Relaxed surfaces of HfGa2 (I41/amd)

Miller indices refer to the conventional cell with roughly a = 4.0 Å, c = 25.4 Å. A slab's termination, or an adsorbate's site, needn't be the most stable one. Unless it was free, the lattice is the bulk crystal's, which may come from another functional.

A (116) slab (32 Ga and 16 Hf atoms), relaxed in RPBE:
48
Lattice="5.8028 0 0 0 15.5819 0 0 0 22.4475" pbc="T T F"
Ga 0.77 4.315 7.31
Ga 5.033 12.106 7.31
Ga 5.118 1.729 7.372
Ga 3.727 4.322 7.369
Ga 0.685 9.52 7.372
Ga 2.075 12.113 7.369
Ga 2.289 7.079 7.491
Ga 3.514 14.87 7.491
Hf 5.18 6.817 7.692
Hf 0.623 14.608 7.692
Hf 2.181 1.879 7.841
Hf 3.621 9.67 7.841
Hf 2.21 5.25 9.921
Hf 3.593 13.041 9.921
Ga 2.158 0.044 9.993
Ga 0.672 2.835 9.991
Ga 3.653 2.796 9.975
Ga 3.645 7.835 9.993
Ga 2.15 10.587 9.975
Ga 5.131 10.626 9.991
Hf 5.035 0.323 10.113
Ga 5.103 5.427 10.093
Hf 0.768 8.114 10.113
Ga 0.7 13.218 10.093
Hf 5.035 3.601 12.334
Hf 0.768 11.391 12.334
Ga 0.7 6.288 12.354
Ga 5.103 14.079 12.354
Ga 0.672 1.088 12.456
Ga 3.653 1.128 12.473
Ga 2.158 3.88 12.454
Hf 3.593 6.464 12.527
Ga 2.15 8.919 12.473
Ga 5.131 8.879 12.456
Ga 3.645 11.671 12.454
Hf 2.21 14.255 12.527
Hf 2.181 2.045 14.607
Hf 3.621 9.836 14.607
Hf 0.623 4.898 14.755
Hf 5.18 12.689 14.755
Ga 3.514 4.635 14.956
Ga 2.289 12.426 14.956
Ga 5.118 2.195 15.075
Ga 2.075 7.392 15.079
Ga 5.033 7.399 15.138
Ga 0.685 9.986 15.075
Ga 0.77 15.19 15.138
Ga 3.727 15.183 15.079

A (116) slab with N added as an adsorbate (64 Ga, 32 Hf and 1 N atoms), relaxed in RPBE with the first 48 atoms held:
97
Lattice="11.6056 0 0 0 15.5819 0 0 0 22.4475" pbc="T T F"
Ga 5.118 1.729 6.122
Ga 10.921 1.729 6.122
Ga 0.77 4.315 6.06
Ga 3.727 4.322 6.119
Ga 6.573 4.315 6.06
Ga 9.53 4.322 6.119
Ga 0.685 9.52 6.122
Ga 6.487 9.52 6.122
Ga 2.075 12.113 6.119
Ga 5.033 12.106 6.06
Ga 7.878 12.113 6.119
Ga 10.836 12.106 6.06
Ga 2.289 7.079 6.241
Ga 8.092 7.079 6.241
Ga 3.514 14.87 6.241
Ga 9.317 14.87 6.241
Hf 5.18 6.817 6.442
Hf 10.982 6.817 6.442
Hf 0.623 14.608 6.442
Hf 6.426 14.608 6.442
Hf 2.181 1.879 6.591
Hf 7.984 1.879 6.591
Hf 3.621 9.67 6.591
Hf 9.424 9.67 6.591
Ga 2.158 0.044 8.743
Ga 7.961 0.044 8.743
Ga 0.672 2.835 8.741
Ga 3.653 2.796 8.725
Ga 6.475 2.835 8.741
Ga 9.456 2.796 8.725
Hf 2.21 5.25 8.671
Hf 8.013 5.25 8.671
Ga 3.645 7.835 8.743
Ga 9.448 7.835 8.743
Ga 2.15 10.587 8.725
Ga 5.131 10.626 8.741
Ga 7.953 10.587 8.725
Ga 10.933 10.626 8.741
Hf 3.593 13.041 8.671
Hf 9.395 13.041 8.671
Ga 5.103 5.427 8.843
Ga 10.905 5.427 8.843
Ga 0.7 13.218 8.843
Ga 6.503 13.218 8.843
Hf 5.035 0.323 8.863
Hf 10.838 0.323 8.863
Hf 0.768 8.114 8.863
Hf 6.571 8.114 8.863
Hf 5.038 3.606 11.081
Hf 10.838 3.593 11.079
Ga 0.692 6.279 11.11
Ga 6.5 6.298 11.116
Hf 0.779 11.402 11.086
Hf 6.562 11.385 11.068
Ga 10.914 14.045 11.118
Ga 5.103 14.075 11.091
Ga 0.661 1.074 11.226
Ga 3.664 1.125 11.227
Ga 6.485 1.092 11.202
Ga 9.461 1.117 11.226
Ga 2.161 3.869 11.199
Ga 7.967 3.88 11.208
Hf 9.388 6.449 11.244
Ga 2.172 8.93 11.203
Ga 5.139 8.867 11.21
Ga 3.648 11.664 11.195
Hf 3.579 6.461 11.263
Ga 7.972 8.926 11.274
Ga 10.949 8.877 11.269
Ga 9.453 11.646 11.262
Hf 2.214 14.265 11.259
Hf 8.019 14.252 11.257
Hf 2.196 2.039 13.359
Hf 7.996 2.049 13.359
Hf 3.643 9.832 13.364
Hf 0.645 4.866 13.506
Hf 6.431 4.888 13.51
Hf 5.184 12.693 13.498
Hf 9.529 9.809 13.551
Ga 8.009 12.431 13.577
Ga 2.344 12.479 13.643
Ga 3.53 4.626 13.696
Ga 9.338 4.628 13.73
Hf 10.955 12.65 13.651
Ga 5.134 2.199 13.824
Ga 10.936 2.199 13.828
Ga 2.074 7.349 13.831
Ga 6.516 9.998 13.837
Ga 10.738 7.218 13.89
Ga 5.032 7.381 13.869
Ga 7.847 7.36 13.89
Ga 3.74 15.196 13.85
Ga 6.585 15.194 13.859
Ga 9.547 15.223 13.852
Ga 0.946 10.067 13.999
Ga 0.804 15.195 13.955
N 10.854 10.873 14.634

A (116) slab with N added as an adsorbate (64 Ga, 32 Hf and 1 N atoms), relaxed in RPBE with the first 48 atoms held:
97
Lattice="11.6056 0 0 0 15.5819 0 0 0 22.4475" pbc="T T F"
Ga 5.118 1.729 6.122
Ga 10.921 1.729 6.122
Ga 0.77 4.315 6.06
Ga 3.727 4.322 6.119
Ga 6.573 4.315 6.06
Ga 9.53 4.322 6.119
Ga 0.685 9.52 6.122
Ga 6.487 9.52 6.122
Ga 2.075 12.113 6.119
Ga 5.033 12.106 6.06
Ga 7.878 12.113 6.119
Ga 10.836 12.106 6.06
Ga 2.289 7.079 6.241
Ga 8.092 7.079 6.241
Ga 3.514 14.87 6.241
Ga 9.317 14.87 6.241
Hf 5.18 6.817 6.442
Hf 10.982 6.817 6.442
Hf 0.623 14.608 6.442
Hf 6.426 14.608 6.442
Hf 2.181 1.879 6.591
Hf 7.984 1.879 6.591
Hf 3.621 9.67 6.591
Hf 9.424 9.67 6.591
Ga 2.158 0.044 8.743
Ga 7.961 0.044 8.743
Ga 0.672 2.835 8.741
Ga 3.653 2.796 8.725
Ga 6.475 2.835 8.741
Ga 9.456 2.796 8.725
Hf 2.21 5.25 8.671
Hf 8.013 5.25 8.671
Ga 3.645 7.835 8.743
Ga 9.448 7.835 8.743
Ga 2.15 10.587 8.725
Ga 5.131 10.626 8.741
Ga 7.953 10.587 8.725
Ga 10.933 10.626 8.741
Hf 3.593 13.041 8.671
Hf 9.395 13.041 8.671
Ga 5.103 5.427 8.843
Ga 10.905 5.427 8.843
Ga 0.7 13.218 8.843
Ga 6.503 13.218 8.843
Hf 5.035 0.323 8.863
Hf 10.838 0.323 8.863
Hf 0.768 8.114 8.863
Hf 6.571 8.114 8.863
Hf 5.031 3.609 11.081
Hf 10.837 3.599 11.083
Ga 0.699 6.296 11.102
Ga 6.506 6.29 11.105
Hf 0.773 11.387 11.095
Hf 6.544 11.392 11.095
Ga 5.115 14.062 11.074
Ga 10.921 14.075 11.114
Ga 0.675 1.079 11.2
Ga 6.456 1.073 11.235
Ga 9.453 1.125 11.232
Ga 3.636 1.152 11.204
Ga 2.158 3.894 11.203
Ga 7.958 3.877 11.205
Ga 2.139 8.909 11.242
Ga 5.108 8.881 11.201
Ga 7.938 8.911 11.214
Ga 10.925 8.882 11.203
Ga 3.635 11.639 11.178
Ga 9.427 11.665 11.205
Hf 3.597 6.474 11.28
Hf 9.395 6.461 11.26
Hf 2.252 14.242 11.294
Hf 8.014 14.252 11.285
Hf 2.156 2.077 13.348
Hf 9.405 9.824 13.349
Hf 7.982 2.059 13.364
Hf 0.624 4.903 13.504
Hf 6.427 4.909 13.509
Hf 3.61 9.878 13.467
Hf 10.909 12.701 13.531
Hf 5.045 12.78 13.584
Ga 3.513 4.645 13.725
Ga 9.316 4.64 13.704
Ga 6.553 9.861 13.706
Ga 8.033 12.427 13.746
Ga 5.114 2.243 13.83
Ga 10.903 2.22 13.834
Ga 7.914 7.348 13.848
Ga 0.604 9.943 13.809
Ga 3.747 15.335 13.772
Ga 2.065 7.375 13.886
Ga 5.025 7.379 13.913
Ga 10.829 7.393 13.87
Ga 2.031 12.5 13.855
Ga 0.732 15.23 13.896
Ga 9.502 15.205 13.851
Ga 6.597 15.229 13.996
N 3.723 11.603 14.525
